Relaxed structures from a DFT study of the reaction As (second layer) + Si (top layer) → As (top layer) + Si (second layer) (direct exchange between the top two layers; the two bonded atoms swap places directly, with no adatom or vacancy to help) on clean Si(001)-2×1, strained by −1.5% in its plane

They can include metastable forms and reference structures, such as a clean host or a free molecule. Learned potentials proposed many of the starting structures, and made any amorphous part.

A slab (AsH32Si111, net moment 1 μB), relaxed in r2SCAN+rVV10 with the first 64 atoms held:
144
Lattice="15.1441 0 0 0 15.1441 0 0 0 22.5" pbc="T T F"
H 1.893 0.771 6
H 5.679 0.771 6
H 9.465 0.771 6
H 13.251 0.771 6
H 1.893 3.015 6
H 5.679 3.015 6
H 9.465 3.015 6
H 13.251 3.015 6
H 1.893 4.557 6
H 5.679 4.557 6
H 9.465 4.557 6
H 13.251 4.557 6
H 1.893 6.801 6
H 5.679 6.801 6
H 9.465 6.801 6
H 13.251 6.801 6
H 1.893 8.343 6
H 5.679 8.343 6
H 9.465 8.343 6
H 13.251 8.343 6
H 1.893 10.587 6
H 5.679 10.587 6
H 9.465 10.587 6
H 13.251 10.587 6
H 1.893 12.129 6
H 5.679 12.129 6
H 9.465 12.129 6
H 13.251 12.129 6
H 1.893 14.373 6
H 5.679 14.373 6
H 9.465 14.373 6
H 13.251 14.373 6
Si 1.893 1.893 6.98
Si 5.679 1.893 6.98
Si 9.465 1.893 6.98
Si 13.251 1.893 6.98
Si 1.893 5.679 6.98
Si 5.679 5.679 6.98
Si 9.465 5.679 6.98
Si 13.251 5.679 6.98
Si 1.893 9.465 6.98
Si 5.679 9.465 6.98
Si 9.465 9.465 6.98
Si 13.251 9.465 6.98
Si 1.893 13.251 6.98
Si 5.679 13.251 6.98
Si 9.465 13.251 6.98
Si 13.251 13.251 6.98
Si 0 1.893 8.354
Si 3.786 1.893 8.354
Si 7.572 1.893 8.354
Si 11.358 1.893 8.354
Si 0 5.679 8.354
Si 3.786 5.679 8.354
Si 7.572 5.679 8.354
Si 11.358 5.679 8.354
Si 0 9.465 8.354
Si 3.786 9.465 8.354
Si 7.572 9.465 8.354
Si 11.358 9.465 8.354
Si 0 13.251 8.354
Si 3.786 13.251 8.354
Si 7.572 13.251 8.354
Si 11.358 13.251 8.354
Si 3.853 0.001 9.726
Si 11.416 0 9.731
Si 15.126 0 9.727
Si 3.807 3.787 9.727
Si 7.522 3.786 9.726
Si 11.388 3.784 9.723
Si 15.085 3.786 9.726
Si 3.836 7.575 9.718
Si 7.553 7.574 9.717
Si 11.413 7.572 9.731
Si 15.118 7.571 9.726
Si 3.8 11.36 9.726
Si 7.507 11.358 9.726
Si 11.371 11.355 9.727
Si 15.078 11.358 9.725
Si 7.559 15.142 9.727
Si 1.923 0.002 11.001
Si 9.453 3.744 11.001
Si 1.872 3.786 11.004
Si 1.913 7.573 11
Si 9.476 7.57 11.009
Si 1.861 11.362 11.003
Si 9.433 11.351 11.007
Si 9.489 15.14 11.017
Si 5.713 0.009 11.193
Si 13.28 0 11.197
Si 5.663 3.77 11.191
Si 13.231 3.779 11.197
Si 5.702 7.601 11.171
Si 13.273 7.565 11.2
Si 5.647 11.374 11.192
Si 13.219 11.356 11.194
Si 1.904 1.893 12.349
Si 9.554 5.65 12.3
Si 1.907 5.682 12.347
Si 1.886 9.466 12.343
Si 9.463 13.239 12.35
Si 1.895 13.255 12.35
Si 9.498 1.875 12.376
Si 9.454 9.459 12.361
Si 5.706 1.891 12.63
Si 13.25 1.889 12.622
Si 5.637 5.701 12.556
Si 13.25 5.671 12.618
Si 5.662 9.479 12.606
Si 13.247 9.463 12.613
Si 13.251 13.247 12.612
Si 5.686 13.265 12.618
As 7.704 5.622 13.824
Si 3.704 1.783 13.888
Si 11.266 1.817 13.898
Si 0.103 2.006 13.885
Si 7.698 2.04 13.905
Si 0.106 5.561 13.889
Si 11.256 5.718 13.893
Si 3.698 5.804 13.909
Si 3.678 9.36 13.885
Si 11.256 9.362 13.893
Si 0.093 9.575 13.892
Si 7.635 9.636 13.897
Si 0.096 13.14 13.891
Si 7.678 13.175 13.893
Si 3.694 13.376 13.892
Si 11.263 13.359 13.887
Si 0.99 0.001 14.629
Si 8.594 0.035 14.624
Si 2.808 3.785 14.627
Si 0.988 7.57 14.629
Si 8.626 7.674 14.574
Si 2.802 11.371 14.629
Si 10.36 11.366 14.628
Si 10.554 3.768 14.946
Si 3.205 0.008 15.391
Si 10.8 0.005 15.362
Si 0.596 3.783 15.388
Si 8.199 3.805 15.448
Si 10.799 7.543 15.357
Si 3.204 7.588 15.399
Si 0.588 11.358 15.385
Si 8.147 11.395 15.401

A slab (AsH32Si111, net moment 1 μB), relaxed in r2SCAN+rVV10 with the first 64 atoms held:
144
Lattice="15.1441 0 0 0 15.1441 0 0 0 22.5" pbc="T T F"
H 1.893 0.771 6
H 5.679 0.771 6
H 9.465 0.771 6
H 13.251 0.771 6
H 1.893 3.015 6
H 5.679 3.015 6
H 9.465 3.015 6
H 13.251 3.015 6
H 1.893 4.557 6
H 5.679 4.557 6
H 9.465 4.557 6
H 13.251 4.557 6
H 1.893 6.801 6
H 5.679 6.801 6
H 9.465 6.801 6
H 13.251 6.801 6
H 1.893 8.343 6
H 5.679 8.343 6
H 9.465 8.343 6
H 13.251 8.343 6
H 1.893 10.587 6
H 5.679 10.587 6
H 9.465 10.587 6
H 13.251 10.587 6
H 1.893 12.129 6
H 5.679 12.129 6
H 9.465 12.129 6
H 13.251 12.129 6
H 1.893 14.373 6
H 5.679 14.373 6
H 9.465 14.373 6
H 13.251 14.373 6
Si 1.893 1.893 6.98
Si 5.679 1.893 6.98
Si 9.465 1.893 6.98
Si 13.251 1.893 6.98
Si 1.893 5.679 6.98
Si 5.679 5.679 6.98
Si 9.465 5.679 6.98
Si 13.251 5.679 6.98
Si 1.893 9.465 6.98
Si 5.679 9.465 6.98
Si 9.465 9.465 6.98
Si 13.251 9.465 6.98
Si 1.893 13.251 6.98
Si 5.679 13.251 6.98
Si 9.465 13.251 6.98
Si 13.251 13.251 6.98
Si 0 1.893 8.354
Si 3.786 1.893 8.354
Si 7.572 1.893 8.354
Si 11.358 1.893 8.354
Si 0 5.679 8.354
Si 3.786 5.679 8.354
Si 7.572 5.679 8.354
Si 11.358 5.679 8.354
Si 0 9.465 8.354
Si 3.786 9.465 8.354
Si 7.572 9.465 8.354
Si 11.358 9.465 8.354
Si 0 13.251 8.354
Si 3.786 13.251 8.354
Si 7.572 13.251 8.354
Si 11.358 13.251 8.354
Si 3.804 0 9.727
Si 7.508 0 9.725
Si 11.373 0 9.727
Si 15.08 0 9.726
Si 3.848 3.786 9.725
Si 7.553 3.785 9.724
Si 11.416 3.786 9.73
Si 15.122 3.787 9.727
Si 3.802 7.572 9.724
Si 7.515 7.572 9.723
Si 11.392 7.572 9.717
Si 15.082 7.572 9.727
Si 3.848 11.358 9.725
Si 7.554 11.359 9.724
Si 11.416 11.358 9.73
Si 15.122 11.358 9.727
Si 1.864 0 11.003
Si 9.435 -0.001 11.004
Si 1.919 3.787 11
Si 9.484 3.782 11.009
Si 1.867 7.572 11.003
Si 9.455 7.572 10.981
Si 1.919 11.358 11.001
Si 9.484 11.362 11.01
Si 5.651 0 11.196
Si 13.221 0 11.194
Si 5.709 3.785 11.192
Si 13.276 3.788 11.2
Si 5.653 7.571 11.185
Si 13.227 7.572 11.2
Si 5.71 11.359 11.192
Si 13.276 11.356 11.2
Si 1.894 1.895 12.346
Si 1.896 5.678 12.349
Si 9.505 5.689 12.323
Si 1.896 9.466 12.348
Si 9.505 9.454 12.323
Si 1.894 13.25 12.347
Si 9.46 1.889 12.353
Si 9.46 13.255 12.355
Si 5.681 1.895 12.616
Si 13.252 1.891 12.616
Si 5.676 5.683 12.606
Si 13.246 5.68 12.623
Si 5.675 9.46 12.606
Si 13.246 9.464 12.623
Si 5.682 13.249 12.615
Si 13.252 13.253 12.616
Si 7.702 5.761 13.825
Si 7.701 9.382 13.824
Si 0.1 1.781 13.891
Si 7.667 1.782 13.901
Si 3.69 2.009 13.888
Si 11.26 1.995 13.891
Si 3.692 5.565 13.893
Si 11.242 5.6 13.881
Si 0.098 5.792 13.891
Si 0.098 9.351 13.892
Si 11.242 9.545 13.881
Si 3.692 9.579 13.892
Si 3.692 13.136 13.888
Si 11.26 13.15 13.892
Si 0.1 13.362 13.892
Si 7.666 13.361 13.901
Si 2.808 0 14.629
Si 10.353 0.001 14.634
Si 0.992 3.787 14.63
Si 8.595 3.773 14.64
Si 2.8 7.572 14.63
Si 0.995 11.356 14.629
Si 8.59 11.37 14.641
Si 10.63 7.573 14.967
As 8.211 7.572 15.318
Si 0.594 0 15.385
Si 8.139 0 15.401
Si 3.208 3.785 15.394
Si 10.801 3.794 15.359
Si 0.587 7.571 15.391
Si 3.21 11.359 15.391
Si 10.797 11.351 15.358

A slab (AsH32Si111, net moment 1 μB), relaxed in r2SCAN+rVV10 with the first 64 atoms held:
144
Lattice="15.1441 0 0 0 15.1441 0 0 0 22.5" pbc="T T F"
H 1.893 0.771 6
H 5.679 0.771 6
H 9.465 0.771 6
H 13.251 0.771 6
H 1.893 3.015 6
H 5.679 3.015 6
H 9.465 3.015 6
H 13.251 3.015 6
H 1.893 4.557 6
H 5.679 4.557 6
H 9.465 4.557 6
H 13.251 4.557 6
H 1.893 6.801 6
H 5.679 6.801 6
H 9.465 6.801 6
H 13.251 6.801 6
H 1.893 8.343 6
H 5.679 8.343 6
H 9.465 8.343 6
H 13.251 8.343 6
H 1.893 10.587 6
H 5.679 10.587 6
H 9.465 10.587 6
H 13.251 10.587 6
H 1.893 12.129 6
H 5.679 12.129 6
H 9.465 12.129 6
H 13.251 12.129 6
H 1.893 14.373 6
H 5.679 14.373 6
H 9.465 14.373 6
H 13.251 14.373 6
Si 1.893 1.893 6.98
Si 5.679 1.893 6.98
Si 9.465 1.893 6.98
Si 13.251 1.893 6.98
Si 1.893 5.679 6.98
Si 5.679 5.679 6.98
Si 9.465 5.679 6.98
Si 13.251 5.679 6.98
Si 1.893 9.465 6.98
Si 5.679 9.465 6.98
Si 9.465 9.465 6.98
Si 13.251 9.465 6.98
Si 1.893 13.251 6.98
Si 5.679 13.251 6.98
Si 9.465 13.251 6.98
Si 13.251 13.251 6.98
Si 0 1.893 8.354
Si 3.786 1.893 8.354
Si 7.572 1.893 8.354
Si 11.358 1.893 8.354
Si 0 5.679 8.354
Si 3.786 5.679 8.354
Si 7.572 5.679 8.354
Si 11.358 5.679 8.354
Si 0 9.465 8.354
Si 3.786 9.465 8.354
Si 7.572 9.465 8.354
Si 11.358 9.465 8.354
Si 0 13.251 8.354
Si 3.786 13.251 8.354
Si 7.572 13.251 8.354
Si 11.358 13.251 8.354
Si 3.809 0.001 9.728
Si 7.513 0 9.729
Si 15.083 -0.001 9.725
Si 3.848 3.786 9.723
Si 7.546 3.786 9.72
Si 11.423 3.786 9.716
Si 15.13 3.786 9.726
Si 3.81 7.571 9.728
Si 7.513 7.572 9.729
Si 11.374 7.574 9.726
Si 15.083 7.573 9.725
Si 3.848 11.358 9.725
Si 7.555 11.358 9.726
Si 11.419 11.358 9.727
Si 15.123 11.358 9.728
Si 11.374 15.142 9.726
Si 1.868 0 11.001
Si 1.923 3.786 11.005
Si 9.492 3.786 10.979
Si 1.868 7.572 11.001
Si 9.442 7.574 11.011
Si 1.919 11.358 11.002
Si 9.491 11.358 11.005
Si 9.441 15.142 11.011
Si 5.656 0.007 11.202
Si 5.7 3.786 11.194
Si 13.276 3.786 11.186
Si 5.656 7.565 11.202
Si 13.222 7.579 11.19
Si 5.706 11.358 11.192
Si 13.275 11.358 11.199
Si 13.222 15.137 11.19
Si 1.895 1.891 12.349
Si 9.435 1.907 12.324
Si 1.895 5.681 12.349
Si 9.435 5.665 12.325
Si 1.89 9.464 12.346
Si 1.889 13.252 12.347
Si 9.46 9.468 12.356
Si 9.46 13.247 12.357
Si 5.69 1.902 12.626
Si 13.265 1.893 12.6
Si 5.69 5.67 12.625
Si 13.264 5.68 12.599
Si 5.674 9.466 12.611
Si 13.243 9.465 12.623
Si 5.674 13.251 12.611
Si 13.243 13.252 12.622
Si 11.252 1.919 13.839
Si 11.252 5.654 13.839
Si 0.099 1.776 13.892
Si 7.704 1.873 13.871
Si 3.692 2.007 13.893
Si 3.693 5.566 13.893
Si 7.704 5.699 13.871
Si 0.099 5.795 13.892
Si 0.095 9.351 13.89
Si 7.658 9.352 13.894
Si 3.685 9.578 13.889
Si 11.252 9.59 13.906
Si 3.685 13.14 13.889
Si 11.253 13.127 13.907
Si 0.094 13.364 13.891
Si 7.657 13.364 13.896
Si 2.798 0.003 14.631
Si 0.984 3.785 14.629
Si 2.798 7.571 14.631
Si 10.31 7.61 14.637
Si 0.987 11.358 14.629
Si 8.551 11.358 14.648
Si 10.311 15.107 14.637
Si 10.483 3.787 15.014
Si 8.104 0.045 15.344
As 8.08 3.786 15.292
Si 8.103 7.527 15.344
Si 3.195 3.787 15.388
Si 0.582 7.574 15.393
Si 3.201 11.359 15.388
Si 10.768 11.358 15.408
Si 0.581 15.141 15.393

A slab (AsH32Si111, net moment 1 μB), relaxed in r2SCAN+rVV10 with the first 64 atoms held:
144
Lattice="15.1441 0 0 0 15.1441 0 0 0 22.5" pbc="T T F"
H 1.893 0.771 6
H 5.679 0.771 6
H 9.465 0.771 6
H 13.251 0.771 6
H 1.893 3.015 6
H 5.679 3.015 6
H 9.465 3.015 6
H 13.251 3.015 6
H 1.893 4.557 6
H 5.679 4.557 6
H 9.465 4.557 6
H 13.251 4.557 6
H 1.893 6.801 6
H 5.679 6.801 6
H 9.465 6.801 6
H 13.251 6.801 6
H 1.893 8.343 6
H 5.679 8.343 6
H 9.465 8.343 6
H 13.251 8.343 6
H 1.893 10.587 6
H 5.679 10.587 6
H 9.465 10.587 6
H 13.251 10.587 6
H 1.893 12.129 6
H 5.679 12.129 6
H 9.465 12.129 6
H 13.251 12.129 6
H 1.893 14.373 6
H 5.679 14.373 6
H 9.465 14.373 6
H 13.251 14.373 6
Si 1.893 1.893 6.98
Si 5.679 1.893 6.98
Si 9.465 1.893 6.98
Si 13.251 1.893 6.98
Si 1.893 5.679 6.98
Si 5.679 5.679 6.98
Si 9.465 5.679 6.98
Si 13.251 5.679 6.98
Si 1.893 9.465 6.98
Si 5.679 9.465 6.98
Si 9.465 9.465 6.98
Si 13.251 9.465 6.98
Si 1.893 13.251 6.98
Si 5.679 13.251 6.98
Si 9.465 13.251 6.98
Si 13.251 13.251 6.98
Si 0 1.893 8.354
Si 3.786 1.893 8.354
Si 7.572 1.893 8.354
Si 11.358 1.893 8.354
Si 0 5.679 8.354
Si 3.786 5.679 8.354
Si 7.572 5.679 8.354
Si 11.358 5.679 8.354
Si 0 9.465 8.354
Si 3.786 9.465 8.354
Si 7.572 9.465 8.354
Si 11.358 9.465 8.354
Si 0 13.251 8.354
Si 3.786 13.251 8.354
Si 7.572 13.251 8.354
Si 11.358 13.251 8.354
Si 7.508 0 9.725
Si 11.372 0.003 9.727
Si 15.077 0 9.725
Si 3.836 3.783 9.718
Si 7.553 3.784 9.716
Si 11.414 3.786 9.73
Si 15.117 3.787 9.725
Si 3.806 7.571 9.726
Si 7.521 7.573 9.725
Si 11.388 7.574 9.723
Si 15.085 7.572 9.727
Si 3.853 11.357 9.726
Si 7.561 11.36 9.728
Si 11.416 11.358 9.732
Si 15.126 11.359 9.727
Si 3.799 15.142 9.726
Si 9.433 0.009 11.005
Si 1.913 3.785 11
Si 9.476 3.79 11.009
Si 1.871 7.572 11.005
Si 9.452 7.614 11
Si 1.923 11.357 11
Si 9.49 11.363 11.018
Si 1.861 15.14 11.002
Si 13.219 0.002 11.194
Si 5.702 3.755 11.169
Si 13.273 3.793 11.2
Si 5.662 7.588 11.189
Si 13.231 7.578 11.198
Si 5.714 11.349 11.193
Si 13.28 11.356 11.197
Si 5.647 15.127 11.192
Si 1.885 1.892 12.342
Si 1.908 5.675 12.347
Si 9.55 5.71 12.301
Si 1.904 9.466 12.349
Si 9.453 1.902 12.36
Si 9.496 9.483 12.377
Si 1.896 13.248 12.35
Si 9.464 13.265 12.35
Si 5.662 1.877 12.606
Si 13.246 1.896 12.614
Si 5.636 5.656 12.551
Si 13.25 5.687 12.619
Si 5.704 9.466 12.629
Si 13.25 9.468 12.623
Si 5.687 13.237 12.618
Si 13.252 13.254 12.611
As 7.7 5.732 13.824
Si 7.636 1.719 13.898
Si 0.094 1.781 13.892
Si 3.677 1.998 13.885
Si 11.254 2 13.893
Si 3.7 5.556 13.907
Si 11.253 5.641 13.893
Si 0.106 5.793 13.889
Si 7.694 9.313 13.907
Si 0.104 9.35 13.886
Si 11.265 9.541 13.899
Si 3.704 9.578 13.888
Si 3.695 13.129 13.893
Si 11.265 13.145 13.889
Si 7.679 13.325 13.893
Si 0.097 13.36 13.891
Si 8.618 3.682 14.583
Si 0.995 3.785 14.627
Si 2.817 7.575 14.633
Si 8.588 11.319 14.627
Si 0.995 11.355 14.629
Si 2.799 15.132 14.631
Si 10.364 15.138 14.631
Si 10.544 7.591 14.944
Si 3.211 3.771 15.399
Si 10.795 3.818 15.359
Si 0.602 7.572 15.385
Si 3.21 11.352 15.392
Si 10.795 11.353 15.36
Si 0.585 15.141 15.386
Si 8.15 15.104 15.402
Si 8.187 7.548 15.452
